Relaxed structures: P6222 NbSi2(0001) on P-3m1 MgO2H2(0001)

3 cells of NbSi2(0001) on 7 of MgO2H2(0001), with [01-10] along [5-4-10]; the film is strained by −0.4% and −0.4% in the plane and +0.3% along its normal. The learned potential PET-MAD placed the film on the substrate, for up to three pairs of terminations. DFT then relaxed up to 6 Å on each side of the interface, with the rest of the substrate held and the rest of the film rigid, and the same atoms of each slab alone.

The interface (56 H, 28 Mg, 18 Nb, 56 O and 36 Si atoms), relaxed in r2SCAN+rVV10:
194
Lattice="-1.5599 8.1053 0 -6.2395 -5.4035 0 0 0 44.8" pbc="T T F"
H -6.228 -1.811 6.959
H -3.109 -1.811 6.959
H -4.668 0.891 6.959
H -1.549 0.891 6.959
H -6.228 3.593 6.959
H -3.109 3.593 6.959
H -1.549 6.295 6.959
O -6.234 -1.805 7.914
O -3.115 -1.805 7.914
O -4.675 0.896 7.914
O -1.555 0.896 7.914
O -6.234 3.598 7.914
O -3.115 3.598 7.914
O -1.555 6.3 7.914
Mg -4.675 -2.706 8.938
Mg -6.235 -0.004 8.938
Mg -3.115 -0.004 8.938
Mg -7.795 2.698 8.938
Mg -4.675 2.698 8.938
Mg -1.555 2.698 8.938
Mg -3.115 5.399 8.938
O -6.233 -3.607 9.984
O -4.673 -0.906 9.984
O -1.553 -0.906 9.984
O -6.233 1.796 9.984
O -3.113 1.796 9.984
O -4.673 4.498 9.984
O -1.553 4.498 9.984
H -6.237 -3.605 10.943
H -4.678 -0.904 10.943
H -1.558 -0.904 10.943
H -6.237 1.798 10.943
H -3.118 1.798 10.943
H -4.678 4.5 10.943
H -1.558 4.5 10.943
H -6.239 -1.801 11.564
H -3.12 -1.801 11.564
H -4.68 0.901 11.564
H -1.56 0.901 11.564
H -6.239 3.602 11.564
H -3.12 3.602 11.564
H -1.56 6.304 11.564
O -6.239 -1.801 12.529
O -3.12 -1.801 12.529
O -4.68 0.901 12.529
O -1.56 0.901 12.529
O -6.239 3.602 12.529
O -3.12 3.602 12.529
O -1.56 6.304 12.529
Mg -4.68 -2.702 13.567
Mg -6.239 0 13.567
Mg -3.12 0 13.567
Mg 0 0 13.567
Mg -4.68 2.702 13.567
Mg -1.56 2.702 13.567
Mg -3.12 5.404 13.567
O -6.239 -3.602 14.604
O -4.68 -0.901 14.604
O -1.56 -0.901 14.604
O -6.239 1.801 14.604
O -3.12 1.801 14.604
O -4.68 4.503 14.604
O -1.56 4.503 14.604
H -6.239 -3.602 15.569
H -4.68 -0.901 15.569
H -1.56 -0.901 15.569
H -6.239 1.801 15.569
H -3.12 1.801 15.569
H -4.68 4.503 15.569
H -1.56 4.503 15.569
H -6.239 -1.801 16.138
H -3.12 -1.801 16.138
H -4.68 0.901 16.138
H -1.56 0.901 16.138
H -6.239 3.602 16.138
H -3.12 3.602 16.138
H -1.56 6.304 16.138
O -6.239 -1.801 17.102
O -3.12 -1.801 17.102
O -4.68 0.901 17.102
O -1.56 0.901 17.102
O -6.239 3.602 17.102
O -3.12 3.602 17.102
O -1.56 6.304 17.102
Mg -4.68 -2.702 18.14
Mg -6.239 0 18.14
Mg -3.12 0 18.14
Mg 0 0 18.14
Mg -4.68 2.702 18.14
Mg -1.56 2.702 18.14
Mg -3.12 5.404 18.14
O -6.239 -3.602 19.178
O -4.68 -0.901 19.178
O -1.56 -0.901 19.178
O -6.239 1.801 19.178
O -3.12 1.801 19.178
O -4.68 4.503 19.178
O -1.56 4.503 19.178
H -6.241 -3.573 20.139
H -4.699 -0.917 20.139
H -1.587 -0.901 20.137
H -6.219 1.79 20.139
H -3.105 1.788 20.139
H -4.688 4.48 20.139
H -1.551 4.531 20.139
H -6.259 -1.797 20.729
H -4.684 0.888 20.692
H -6.252 3.608 20.71
H -3.085 3.552 20.687
H -3.047 -1.763 20.802
H -1.523 0.787 20.845
H -1.65 6.403 20.818
O -3.094 3.55 21.648
O -6.236 -1.809 21.689
O -4.705 0.895 21.652
O -6.218 3.615 21.67
O -3.059 -1.779 21.764
O -1.551 0.821 21.806
O -1.616 6.334 21.776
Mg -3.208 0.018 22.742
Mg -4.667 2.692 22.724
Mg -3.115 5.289 22.701
Mg -4.67 -2.705 22.768
Mg -6.244 -0.007 22.763
Mg -7.704 2.725 22.779
Mg -1.542 2.696 22.775
O -4.69 -0.913 23.741
O -6.202 1.802 23.736
O -3.113 1.781 23.743
O -4.651 4.492 23.721
O -1.57 4.512 23.738
O -6.233 -3.609 23.762
O -1.55 -0.649 24.506
H -1.557 0.328 24.523
H -6.156 -3.602 24.729
H -4.644 -0.828 24.703
H -6.22 1.741 24.7
H -3.197 1.805 24.706
H -4.599 4.561 24.686
H -1.634 4.557 24.7
Nb -1.555 -0.873 26.646
Si -3.656 -2.704 26.949
Si -4.2 0.072 26.95
Si -5.647 -4.391 26.969
Nb -6.238 -1.768 27.034
Si -6.725 0.914 26.961
Si -2.095 1.9 26.959
Nb -4.674 2.754 27.049
Si -2.587 4.496 26.951
Si -4.884 -2.156 29.139
Si -2.848 -0.468 29.075
Si -3.337 2.346 29.147
Si -6.021 3.129 29.149
Si -1.329 4.03 29.142
Si -1.82 6.844 29.082
Nb -5.451 0.489 29.201
Nb -0.782 1.371 29.182
Nb -3.884 5.006 29.187
Nb -4.673 -3.565 31.344
Si -2.66 -1.73 31.342
Si -5.118 -0.9 31.348
Si -0.446 0.002 31.342
Nb -3.112 0.934 31.339
Si -1.101 2.763 31.345
Si -3.563 3.613 31.348
Nb -1.553 5.441 31.34
Si -5.787 1.87 31.351
Si -5.694 -4.526 33.539
Si -3.651 -2.607 33.539
Nb -6.232 -1.766 33.543
Nb -1.553 -0.865 33.543
Si -4.134 -0.023 33.539
Si -6.771 0.995 33.539
Si -2.091 1.895 33.539
Nb -4.672 2.737 33.543
Si -2.574 4.48 33.539
Si -4.88 -2.176 35.73
Si -2.903 -0.451 35.729
Nb -5.452 0.487 35.71
Nb -0.773 1.388 35.71
Si -3.32 2.327 35.73
Si -6.023 3.151 35.729
Si -1.343 4.052 35.729
Nb -3.892 4.99 35.71
Si -1.761 6.83 35.73
Nb -4.672 -3.568 37.857
Si -2.581 -1.71 37.918
Si -5.194 -0.916 37.911
Si -0.515 -0.015 37.911
Nb -3.113 0.934 37.857
Si -5.701 1.893 37.918
Si -1.022 2.793 37.918
Si -3.635 3.587 37.911
Nb -1.553 5.437 37.857

The strained slab of P6222 NbSi2(0001) alone (18 Nb and 36 Si atoms), relaxed in r2SCAN+rVV10:
54
Lattice="-1.5599 8.1053 0 -6.2395 -5.4035 0 0 0 24" pbc="T T F"
Si -5.688 -4.469 6.494
Si -3.647 -2.693 6.494
Nb -6.227 -1.78 6.537
Nb -1.548 -0.88 6.537
Si -4.127 0.036 6.493
Si -6.768 0.907 6.493
Si -2.086 1.81 6.493
Nb -4.668 2.723 6.537
Si -2.569 4.537 6.493
Si -4.901 -2.171 8.684
Si -2.875 -0.488 8.684
Nb -5.448 0.472 8.735
Nb -0.768 1.372 8.735
Si -3.341 2.332 8.683
Si -5.995 3.114 8.684
Si -1.315 4.015 8.684
Nb -3.888 4.974 8.735
Si -1.781 6.834 8.684
Nb -4.668 -3.581 10.894
Si -2.654 -1.749 10.896
Si -5.121 -0.91 10.896
Si -0.442 -0.009 10.896
Nb -3.108 0.922 10.894
Si -5.774 1.853 10.896
Si -1.094 2.754 10.896
Si -3.562 3.593 10.896
Nb -1.548 5.425 10.895
Si -5.689 -4.54 13.093
Si -3.646 -2.622 13.092
Nb -6.227 -1.78 13.096
Nb -1.548 -0.88 13.096
Si -4.129 -0.037 13.093
Si -6.766 0.981 13.092
Si -2.086 1.881 13.092
Nb -4.667 2.723 13.096
Si -2.569 4.466 13.093
Si -4.875 -2.19 15.283
Si -2.898 -0.465 15.283
Nb -5.447 0.473 15.263
Nb -0.768 1.374 15.263
Si -3.315 2.313 15.283
Si -6.018 3.137 15.283
Si -1.338 4.037 15.283
Nb -3.887 4.976 15.263
Si -1.756 6.816 15.283
Nb -4.668 -3.583 17.411
Nb -3.108 0.92 17.411
Nb -1.548 5.423 17.411
Si -2.576 -1.724 17.471
Si -5.19 -0.93 17.465
Si -0.51 -0.03 17.465
Si -5.696 1.878 17.471
Si -1.017 2.779 17.471
Si -3.63 3.573 17.465
